Relaxed crystal structures

NaCrF3 (P-1), relaxed in r2SCAN+U:
{"group": "P-1", "cell": {"a": 5.504, "b": 5.671, "c": 8.195, "alpha": 90.33, "beta": 92.85, "gamma": 84.78}, "sites": [["Cr", "1d", 0.5, 0, 0], ["Cr", "1c", 0, 0.5, 0], ["Cr", "1f", 0.5, 0, 0.5], ["Cr", "1g", 0, 0.5, 0.5], ["Na", "2i", 0.9697, 0.0622, 0.2632], ["Na", "2i", 0.5049, 0.5515, 0.2305], ["F", "2i", 0.1293, 0.4252, 0.2229], ["F", "2i", 0.3721, 0.9323, 0.2768], ["F", "2i", 0.6768, 0.2773, 0.0556], ["F", "2i", 0.7932, 0.788, 0.085], ["F", "2i", 0.7204, 0.3303, 0.4202], ["F", "2i", 0.8168, 0.8156, 0.4508]]}

RbCr2F6 (P21/c), relaxed in r2SCAN+U:
{"group": "P2_1/c", "cell": {"a": 7.368, "b": 10.153, "c": 7.004, "beta": 91.68}, "sites": [["Rb", "4e", 0.2531, 0.6187, 0.0127], ["Cr", "2a", 0, 0, 0], ["Cr", "2b", 0.5, 0, 0], ["Cr", "4e", 0.2489, 0.2586, 0.1856], ["F", "4e", 0.2522, 0.9846, 0.0801], ["F", "4e", 0.2519, 0.3359, 0.9298], ["F", "4e", -0.0001, 0.1723, 0.1118], ["F", "4e", 0.519, 0.1644, 0.1298], ["F", "4e", 0.0584, 0.0721, 0.7595], ["F", "4e", 0.4334, 0.0894, 0.7682]]}

KCr2F6 (P21/c), relaxed in r2SCAN+U:
{"group": "P2_1/c", "cell": {"a": 7.329, "b": 9.989, "c": 6.906, "beta": 92.97}, "sites": [["K", "4e", 0.2558, 0.6129, 0.0028], ["Cr", "2a", 0, 0, 0], ["Cr", "2b", 0.5, 0, 0], ["Cr", "4e", 0.2477, 0.262, 0.1772], ["F", "4e", 0.254, 0.9931, 0.0855], ["F", "4e", 0.2541, 0.3411, 0.9193], ["F", "4e", 0.9984, 0.1814, 0.0902], ["F", "4e", 0.5332, 0.1682, 0.1254], ["F", "4e", 0.0553, 0.0582, 0.748], ["F", "4e", 0.432, 0.0874, 0.7608]]}

KCr2F6 (P21/c), relaxed in HSE06:
{"group": "P2_1/c", "cell": {"a": 7.384, "b": 10.168, "c": 6.984, "beta": 94.59}, "sites": [["K", "4e", 0.2575, 0.6133, -0.0002], ["Cr", "2a", 0, 0, 0], ["Cr", "2b", 0.5, 0, 0], ["Cr", "4e", 0.2443, 0.2637, 0.1848], ["F", "4e", 0.2554, 0.9908, 0.0764], ["F", "4e", 0.2536, 0.3371, 0.9263], ["F", "4e", 0.0064, 0.1779, 0.0891], ["F", "4e", 0.5371, 0.1583, 0.1383], ["F", "4e", 0.0456, 0.0566, 0.7511], ["F", "4e", 0.431, 0.0963, 0.7708]]}

Na2Li2Cr3F12 (P42/n), relaxed in r2SCAN+U:
{"group": "P4_2/n", "origin": 2, "cell": {"a": 7.526, "c": 7.545}, "sites": [["Na", "4e", 0.75, 0.25, 0.2196], ["Li", "4d", 0, 0, 0.5], ["Cr", "4c", 0, 0, 0], ["Cr", "2a", 0.25, 0.25, 0.25], ["F", "8g", 0.0618, 0.0632, 0.2434], ["F", "8g", 0.2428, 0.0324, -0.0546], ["F", "8g", -0.055, 0.2436, -0.0362]]}

Li4Cr3F12 (Pnnn), relaxed in r2SCAN+U:
{"group": "Pnnn", "origin": 2, "cell": {"a": 7.484, "b": 7.432, "c": 7.396}, "sites": [["Li", "2b", 0.75, 0.25, 0.25], ["Li", "2d", 0.25, 0.75, 0.25], ["Li", "4e", 0.5, 0.5, 0.5], ["Cr", "4f", 0, 0, 0], ["Cr", "2c", 0.25, 0.25, 0.75], ["F", "8m", 0.2386, -0.0632, 0.063], ["F", "8m", 0.0648, 0.2452, -0.0591], ["F", "8m", -0.0642, 0.0588, 0.2427]]}

Li3Cr2SiF12 (Fddd), relaxed in r2SCAN+U:
{"group": "Fddd", "origin": 2, "cell": {"a": 15.478, "b": 14.824, "c": 14.244}, "sites": [["Li", "16e", 0.3611, 0.125, 0.125], ["Li", "32h", 0.2271, 0.2513, 0.2549], ["Cr", "16c", 0, 0, 0], ["Cr", "8a", 0.125, 0.125, 0.125], ["Cr", "8b", 0.625, 0.625, 0.625], ["Si", "16d", 0.5, 0.5, 0.5], ["F", "32h", 0.1142, -0.0339, -0.0367], ["F", "32h", 0.0358, 0.1232, 0.0228], ["F", "32h", -0.0278, 0.0185, -0.1269], ["F", "32h", 0.6009, 0.47, 0.4749], ["F", "32h", 0.5351, 0.6124, 0.5219], ["F", "32h", 0.4807, 0.5199, 0.3861]]}

LiCr2F6 (P42nm), relaxed in r2SCAN+U:
{"group": "P4_2nm", "cell": {"a": 4.749, "c": 9.06}, "sites": [["Li", "2a", 0, 0, 0], ["Cr", "2a", 0, 0, 0.3306], ["Cr", "2a", 0, 0, 0.6654], ["F", "4c", 0.3079, 0.3079, -0.0056], ["F", "4c", 0.2937, 0.2937, 0.33], ["F", "4c", 0.3145, 0.3145, 0.6731]]}

RbCr2F6 (P212121), relaxed in r2SCAN+U:
{"group": "P2_12_12_1", "cell": {"a": 7.93, "b": 8.838, "c": 8.799}, "sites": [["Rb", "4a", 0.3923, 0.3539, 0.3639], ["Cr", "4a", 0.1171, 0.0893, 0.1174], ["Cr", "4a", 0.6284, 0.6629, 0.6367], ["F", "4a", 0.118, 0.306, 0.154], ["F", "4a", 0.8722, 0.1123, 0.1115], ["F", "4a", 0.1035, 0.059, 0.3328], ["F", "4a", 0.1107, 0.8784, 0.0915], ["F", "4a", 0.3548, 0.0922, 0.1242], ["F", "4a", 0.1273, 0.133, 0.9022]]}

CsCr2F6 (P212121), relaxed in r2SCAN+U:
{"group": "P2_12_12_1", "cell": {"a": 8.351, "b": 8.75, "c": 8.897}, "sites": [["Cs", "4a", 0.3859, 0.3667, 0.3691], ["Cr", "4a", 0.1209, 0.1004, 0.1143], ["Cr", "4a", 0.6262, 0.6537, 0.6371], ["F", "4a", 0.1103, 0.3207, 0.1447], ["F", "4a", 0.8882, 0.1204, 0.1053], ["F", "4a", 0.1086, 0.0712, 0.3285], ["F", "4a", 0.1172, 0.8868, 0.096], ["F", "4a", 0.3464, 0.1061, 0.1235], ["F", "4a", 0.1391, 0.1361, 0.9005]]}

KCr2F6 (P212121), relaxed in r2SCAN+U:
{"group": "P2_12_12_1", "cell": {"a": 7.036, "b": 9.177, "c": 9.127}, "sites": [["K", "4a", 0.3643, 0.3463, 0.3687], ["Cr", "4a", 0.0793, 0.0592, 0.0944], ["Cr", "4a", 0.6422, 0.6705, 0.6353], ["F", "4a", 0.1235, 0.2635, 0.1448], ["F", "4a", 0.8132, 0.1175, 0.104], ["F", "4a", 0.0703, 0.0252, 0.3003], ["F", "4a", 0.0174, 0.865, 0.0551], ["F", "4a", 0.3428, 0.0296, 0.0864], ["F", "4a", 0.0874, 0.1155, 0.8886]]}

RbCr2F6 (P212121), relaxed in r2SCAN+U:
{"group": "P2_12_12_1", "cell": {"a": 7.477, "b": 9.032, "c": 9.055}, "sites": [["Rb", "4a", 0.368, 0.3493, 0.3724], ["Cr", "4a", 0.0977, 0.081, 0.1103], ["Cr", "4a", 0.64, 0.6566, 0.6387], ["F", "4a", 0.1179, 0.2933, 0.1423], ["F", "4a", 0.8425, 0.1241, 0.1169], ["F", "4a", 0.0965, 0.0559, 0.3208], ["F", "4a", 0.0615, 0.8766, 0.0883], ["F", "4a", 0.3483, 0.0649, 0.1061], ["F", "4a", 0.1027, 0.1179, 0.8993]]}

RbCr2F6 (Pnma), relaxed in r2SCAN+U:
{"group": "Pnma", "cell": {"a": 6.999, "b": 7.366, "c": 10.134}, "sites": [["Rb", "4c", 0.0154, 0.25, 0.619], ["Cr", "4a", 0, 0, 0], ["Cr", "4c", 0.1846, 0.25, 0.2574], ["F", "4c", 0.0802, 0.25, 0.9847], ["F", "4c", 0.9295, 0.25, 0.3359], ["F", "8d", 0.1215, 0.9906, 0.1689], ["F", "8d", 0.7638, 0.0629, 0.0812]]}

RbCr2F6 (P2/m), relaxed in r2SCAN+U:
{"group": "P2/m", "cell": {"a": 12.986, "b": 3.954, "c": 12.605, "beta": 89.22}, "sites": [["Rb", "1a", 0, 0, 0], ["Rb", "2m", 0.1808, 0, 0.6753], ["Rb", "2m", 0.3388, 0, 0.1892], ["Cr", "1f", 0, 0.5, 0.5], ["Cr", "1e", 0.5, 0.5, 0], ["Cr", "2n", 0.0767, 0.5, 0.2179], ["Cr", "2n", 0.7792, 0.5, 0.0668], ["Cr", "2n", 0.5699, 0.5, 0.2942], ["Cr", "2n", 0.71, 0.5, 0.5659], ["F", "1c", 0, 0, 0.5], ["F", "1d", 0.5, 0, 0], ["F", "2m", 0.0737, 0, 0.2121], ["F", "2m", 0.7818, 0, 0.0639], ["F", "2m", 0.5718, 0, 0.2912], ["F", "2m", 0.713, 0, 0.5651], ["F", "2n", 0.1492, 0.5, 0.0751], ["F", "2n", 0.9104, 0.5, 0.1354], ["F", "2n", 0.6606, 0.5, 0.421], ["F", "2n", 0.5777, 0.5, 0.6357], ["F", "2n", 0.3502, 0.5, 0.0123], ["F", "2n", 0.9883, 0.5, 0.3473], ["F", "2n", 0.8495, 0.5, 0.4981], ["F", "2n", 0.5044, 0.5, 0.8455], ["F", "2n", 0.2888, 0.5, 0.797], ["F", "2n", 0.2282, 0.5, 0.297]]}

RbCr2F6 (P4122), relaxed in r2SCAN+U:
{"group": "P4_122", "cell": {"a": 7.531, "c": 10.056}, "sites": [["Rb", "4c", 0.2686, 0.2686, 0.375], ["Cr", "4a", 0, 0.26, 0], ["Cr", "4b", 0.5, 0.2601, 0], ["F", "8d", 0.2225, 0.2597, 0.0888], ["F", "8d", 0.071, 0.4477, 0.8827], ["F", "4c", 0.9238, 0.9238, 0.375], ["F", "4c", 0.5446, 0.5446, 0.375]]}

Li4Cr3F12 (P-1), relaxed in r2SCAN+U:
{"group": "P-1", "cell": {"a": 4.996, "b": 4.977, "c": 9.447, "alpha": 76.27, "beta": 103.05, "gamma": 120.84}, "sites": [["Li", "2i", 0.7553, 0.2521, 0.2362], ["Li", "2i", 0.8427, 0.1563, 0.5298], ["Cr", "1a", 0, 0, 0], ["Cr", "2i", 0.4337, 0.5783, 0.2612], ["F", "2i", 0.4013, 0.9266, 0.141], ["F", "2i", 0.0798, 0.2964, 0.136], ["F", "2i", 0.7187, 0.6247, 0.136], ["F", "2i", 0.4863, 0.2267, 0.3724], ["F", "2i", 0.7795, 0.8775, 0.3749], ["F", "2i", 0.1262, 0.5153, 0.3735]]}

Li4Cr3F12 (C2), relaxed in r2SCAN+U:
{"group": "C2", "cell": {"a": 4.967, "b": 8.521, "c": 9.179, "beta": 87.71}, "sites": [["Li", "4c", 0.5134, 0.167, 0.2292], ["Li", "2b", 0, 0.0003, 0.5], ["Li", "2b", 0, 0.6655, 0.5], ["Cr", "2a", 0, 0.0048, 0], ["Cr", "4c", 0.0153, 0.334, 0.2609], ["F", "4c", 0.3678, 0.9899, 0.1399], ["F", "4c", 0.8625, 0.1737, 0.1361], ["F", "4c", 0.3399, 0.336, 0.1341], ["F", "4c", 0.1871, 0.1737, 0.3718], ["F", "4c", 0.1591, 0.5002, 0.3732], ["F", "4c", 0.6821, 0.3225, 0.3722]]}

NaLi3Cr3F12 (Pnnn), relaxed in r2SCAN+U:
{"group": "Pnnn", "origin": 2, "cell": {"a": 7.542, "b": 7.418, "c": 7.447}, "sites": [["Na", "2a", 0.25, 0.25, 0.25], ["Li", "2d", 0.25, 0.75, 0.25], ["Li", "4e", 0.5, 0.5, 0.5], ["Cr", "4f", 0, 0, 0], ["Cr", "2c", 0.25, 0.25, 0.75], ["F", "8m", 0.2387, -0.053, 0.0669], ["F", "8m", 0.073, 0.2459, -0.0499], ["F", "8m", -0.0419, 0.046, 0.2454]]}
